Relaxed crystal structures

Li2Sc3P3S (R3m), relaxed in r2SCAN:
{"group": "R3m", "cell": {"a": 3.821, "c": 37.863}, "sites": [["P", "3a", 0, 0, 0], ["Sc", "3a", 0, 0, 0.7041], ["P", "3a", 0, 0, 0.4138], ["Sc", "3a", 0, 0, 0.118], ["P", "3a", 0, 0, 0.8276], ["Sc", "3a", 0, 0, 0.5319], ["S", "3a", 0, 0, 0.2399], ["Li", "3a", 0, 0, 0.9334], ["Li", "3a", 0, 0, 0.31]]}

LiSc5P4S2 (R-3m), relaxed in r2SCAN:
{"group": "R-3m", "cell": {"a": 3.728, "c": 55.897}, "sites": [["Li", "3a", 0, 0, 0], ["S", "6c", 0, 0, 0.3039], ["Sc", "6c", 0, 0, 0.0555], ["P", "6c", 0, 0, 0.4169], ["Sc", "6c", 0, 0, 0.2221], ["P", "6c", 0, 0, 0.139], ["Sc", "3b", 0, 0, 0.5]]}

Li3ScP2 (Ia-3), no spin, relaxed in r2SCAN:
{"group": "Ia-3", "cell": {"a": 12.035}, "sites": [["Sc", "16c", 0.1214, 0.1214, 0.1214], ["Li", "48e", 0.1408, 0.3809, 0.1187], ["P", "8a", 0, 0, 0], ["P", "24d", 0.2379, 0, 0.25]]}

Li2Sc3P3S (R3m), relaxed in r2SCAN:
{"group": "R3m", "cell": {"a": 3.814, "c": 75.352}, "sites": [["P", "3a", 0, 0, 0], ["Sc", "3a", 0, 0, 0.3524], ["P", "3a", 0, 0, 0.707], ["Sc", "3a", 0, 0, 0.0599], ["P", "3a", 0, 0, 0.4138], ["Sc", "3a", 0, 0, 0.767], ["P", "3a", 0, 0, 0.1208], ["Sc", "3a", 0, 0, 0.4739], ["P", "3a", 0, 0, 0.8278], ["Sc", "3a", 0, 0, 0.1806], ["P", "3a", 0, 0, 0.535], ["Sc", "3a", 0, 0, 0.8872], ["S", "3a", 0, 0, 0.2415], ["Li", "3a", 0, 0, 0.5878], ["Li", "3a", 0, 0, 0.2766], ["S", "3a", 0, 0, 0.6197], ["Li", "3a", 0, 0, 0.9662], ["Li", "3a", 0, 0, 0.6543]]}

Li2Sc3P3S (P3m1), relaxed in r2SCAN:
{"group": "P3m1", "cell": {"a": 3.812, "c": 37.627}, "sites": [["P", "1a", 0, 0, 0], ["Sc", "1b", "1/3", "2/3", 0.0381], ["P", "1c", "2/3", "1/3", 0.0808], ["Sc", "1a", 0, 0, 0.1202], ["P", "1b", "1/3", "2/3", 0.1612], ["Sc", "1c", "2/3", "1/3", 0.2015], ["P", "1a", 0, 0, 0.2419], ["Sc", "1b", "1/3", "2/3", 0.2824], ["P", "1c", "2/3", "1/3", 0.3228], ["Sc", "1a", 0, 0, 0.3633], ["P", "1b", "1/3", "2/3", 0.4037], ["Sc", "1c", "2/3", "1/3", 0.444], ["P", "1a", 0, 0, 0.4847], ["Sc", "1b", "1/3", "2/3", 0.5245], ["P", "1c", "2/3", "1/3", 0.5656], ["Sc", "1a", 0, 0, 0.6046], ["P", "1b", "1/3", "2/3", 0.6467], ["Sc", "1c", "2/3", "1/3", 0.6843], ["S", "1a", 0, 0, 0.7268], ["Li", "1b", "1/3", "2/3", 0.7517], ["Li", "1a", 0, 0, 0.7956], ["S", "1b", "1/3", "2/3", 0.8163], ["Li", "1c", "2/3", "1/3", 0.8417], ["Li", "1b", "1/3", "2/3", 0.8853], ["S", "1c", "2/3", "1/3", 0.9061], ["Li", "1a", 0, 0, 0.9315], ["Li", "1c", "2/3", "1/3", 0.9742]]}

Li2Sc3P3S (P4/mmm), relaxed in r2SCAN:
{"group": "P4/mmm", "cell": {"a": 3.77, "c": 33.112}, "sites": [["Sc", "1a", 0, 0, 0], ["P", "1c", 0.5, 0.5, 0], ["P", "2g", 0, 0, 0.0804], ["Sc", "2h", 0.5, 0.5, 0.0802], ["Sc", "2g", 0, 0, 0.1607], ["P", "2h", 0.5, 0.5, 0.1606], ["P", "2g", 0, 0, 0.2414], ["Sc", "2h", 0.5, 0.5, 0.2406], ["Sc", "2g", 0, 0, 0.3218], ["P", "2h", 0.5, 0.5, 0.3203], ["S", "2g", 0, 0, 0.4102], ["Li", "2h", 0.5, 0.5, 0.3916], ["Li", "4i", 0, 0.5, 0.4559], ["S", "1d", 0.5, 0.5, 0.5]]}

Li2Sc3P3S (R3m), relaxed in r2SCAN:
{"group": "R3m", "cell": {"a": 3.812, "c": 150.372}, "sites": [["P", "3a", 0, 0, 0], ["P", "3a", 0, 0, 0.3535], ["P", "3a", 0, 0, 0.707], ["P", "3a", 0, 0, 0.0605], ["P", "3a", 0, 0, 0.4141], ["P", "3a", 0, 0, 0.7677], ["P", "3a", 0, 0, 0.1213], ["P", "3a", 0, 0, 0.4748], ["P", "3a", 0, 0, 0.8284], ["P", "3a", 0, 0, 0.182], ["P", "3a", 0, 0, 0.5356], ["P", "3a", 0, 0, 0.8892], ["Sc", "3a", 0, 0, 0.6762], ["Sc", "3a", 0, 0, 0.0301], ["Sc", "3a", 0, 0, 0.3837], ["Sc", "3a", 0, 0, 0.7373], ["Sc", "3a", 0, 0, 0.0909], ["Sc", "3a", 0, 0, 0.4445], ["Sc", "3a", 0, 0, 0.798], ["Sc", "3a", 0, 0, 0.1516], ["Sc", "3a", 0, 0, 0.5051], ["Sc", "3a", 0, 0, 0.8586], ["Sc", "3a", 0, 0, 0.212], ["Sc", "3a", 0, 0, 0.5653], ["S", "3a", 0, 0, 0.2426], ["S", "3a", 0, 0, 0.9316], ["S", "3a", 0, 0, 0.6208], ["S", "3a", 0, 0, 0.3099], ["Li", "3a", 0, 0, 0.9154], ["Li", "3a", 0, 0, 0.2597], ["Li", "3a", 0, 0, 0.6046], ["Li", "3a", 0, 0, 0.9488], ["Li", "3a", 0, 0, 0.2937], ["Li", "3a", 0, 0, 0.6379], ["Li", "3a", 0, 0, 0.9828], ["Li", "3a", 0, 0, 0.3268]]}
